Relaxed surfaces of CdAl2Se4 (I-4)

Miller indices refer to the conventional cell with roughly a = 5.8 Å, c = 10.7 Å. A slab's termination, or an adsorbate's site, needn't be the most stable one. Unless it was free, the lattice is the bulk crystal's, which may come from another functional.

A (101) slab (6 Al, 3 Cd and 12 Se atoms), relaxed in r2SCAN+rVV10 with the first 7 atoms held:
21
Lattice="5.776 0 0 -2.888 6.0854 0 0 0 28.2642" pbc="T T F"
Se 1.353 5.388 12.274
Cd 2.888 3.344 12.957
Se 1.317 1.318 13.608
Al 0 5.702 14.228
Se -1.353 3.897 15.04
Al 0 1.974 15.499
Se 4.459 0.033 15.99
Se 4.093 2.025 7.072
Cd 5.479 0.317 8.287
Se 1.333 4.09 8.525
Al 2.958 2.387 9.035
Se 1.617 0.596 10.023
Al -0.016 4.687 10.378
Se 4.445 2.783 10.94
Se 1.301 2.641 17.436
Cd 2.9 0.664 17.978
Se -1.479 4.62 18.676
Al 0.009 2.854 19.428
Al 2.511 5.05 20.078
Se 4.37 1.069 20.217
Se 1.42 3.402 21.238

A (100) slab (8 Al, 4 Cd and 16 Se atoms), relaxed in r2SCAN+rVV10:
28
Lattice="5.776 0 0 0 10.713 0 0 0 26.1861" pbc="T T F"
Se 1.157 6.622 7.009
Se 4.332 9.416 7.316
Al 0.025 7.974 8.482
Cd 2.584 5.861 8.909
Al 3.241 10.254 9.118
Se 4.206 1.486 10.052
Se 1.444 9.2 10.117
Se 1.351 3.883 10.273
Se 4.515 6.866 10.286
Al 5.76 5.323 11.614
Cd 0.015 0.065 11.68
Al 2.871 2.687 11.671
Se 1.336 6.826 12.932
Se 4.453 3.891 13.012
Se 4.21 9.247 13.174
Se 1.552 1.47 13.254
Cd 2.873 5.422 14.506
Al 0.017 8.044 14.515
Al 2.904 10.68 14.572
Se 4.149 1.509 15.901
Se 1.537 9.24 15.913
Se 1.444 3.844 16.069
Se 4.458 6.843 16.134
Al 5.423 4.898 17.068
Cd 0.304 0.505 17.277
Al 2.863 2.618 17.704
Se 4.332 4.06 18.87
Se 1.731 1.266 19.177

A (211) slab (10 Al, 5 Cd and 20 Se atoms), relaxed in r2SCAN+rVV10 with the first 13 atoms held:
35
Lattice="6.7359 0 0 -0.6933 10.5648 0 0 0 26.8035" pbc="T T F"
Se 3.725 9.536 11.215
Al 5.151 5.201 11.584
Se 2.941 5.985 12.08
Cd 4.26 1.416 12.212
Se 1.755 2.212 12.518
Se 0.495 9.062 13.036
Al 1.783 4.412 13.468
Se 6.201 4.962 13.726
Al 0.892 0.627 14.096
Se 5.417 1.411 14.591
Cd 6.043 7.407 14.723
Se 3.538 8.203 15.029
Se 2.972 4.488 15.547
Se 4.479 0.86 7.584
Se 3.091 7.588 7.794
Se 1.658 3.811 8.124
Al 3.5 2.627 8.711
Cd 0.134 1.755 8.759
Al 2.883 9.543 8.958
Se 0.487 10.032 9.191
Cd 1.933 6.205 9.606
Se 6.068 6.705 10.016
Se 5.134 3.115 10.379
Al 6.033 8.916 10.968
Al 3.613 10.372 16.044
Se 1.98 0.414 16.201
Al 2.69 6.616 16.639
Se 0.444 7.391 17.137
Cd 2.007 2.806 17.416
Se 6.186 3.514 17.585
Al 5.69 5.747 17.918
Se 4.676 10.364 18.133
Al 4.75 1.944 18.684
Se 3.717 6.52 18.75
Se 2.951 2.68 19.804

A (102) slab (12 Al, 6 Cd and 24 Se atoms), relaxed in r2SCAN+rVV10 with the first 14 atoms held:
42
Lattice="5.776 0 0 0 15.7548 0 0 0 24.5464" pbc="T T F"
Se 4.459 1.647 11.118
Se 4.205 9.391 11.241
Al 0 3.642 11.279
Al 0 7.581 11.279
Cd 0 11.52 11.279
Se 4.241 13.675 11.292
Se 4.423 5.611 11.465
Se 1.571 7.407 13.081
Cd 2.888 1.525 13.243
Al 2.888 9.402 13.243
Al 2.888 13.341 13.243
Se 1.317 15.151 13.205
Se 1.353 3.68 13.256
Se 1.535 11.371 13.429
Se 4.628 9.859 6.778
Se 4.321 6.007 6.99
Se 3.912 2.031 7.142
Se 4.29 13.637 7.355
Al 5.354 7.853 7.751
Al 5.524 11.691 7.793
Cd 5.515 0.301 7.93
Al 2.937 1.894 9.238
Cd 2.99 5.685 9.162
Se 1.646 11.574 9.158
Se 1.296 3.65 9.268
Se 1.331 7.941 9.341
Al 2.882 13.656 9.319
Se 1.596 15.613 9.62
Se 4.29 5.152 15.035
Se 4.44 13.16 15.034
Al 0.029 3.214 15.22
Cd 5.742 7.309 15.179
Se 4.304 9.511 15.205
Al 0.061 15.163 15.31
Se 4.374 1.348 15.41
Al 2.52 5.145 16.52
Al 2.634 9.273 16.844
Cd 2.476 13.078 16.823
Se 1.388 3.288 17.156
Se 1.603 7.176 17.342
Se 1.145 15.156 17.33
Se 1.715 10.913 18.029
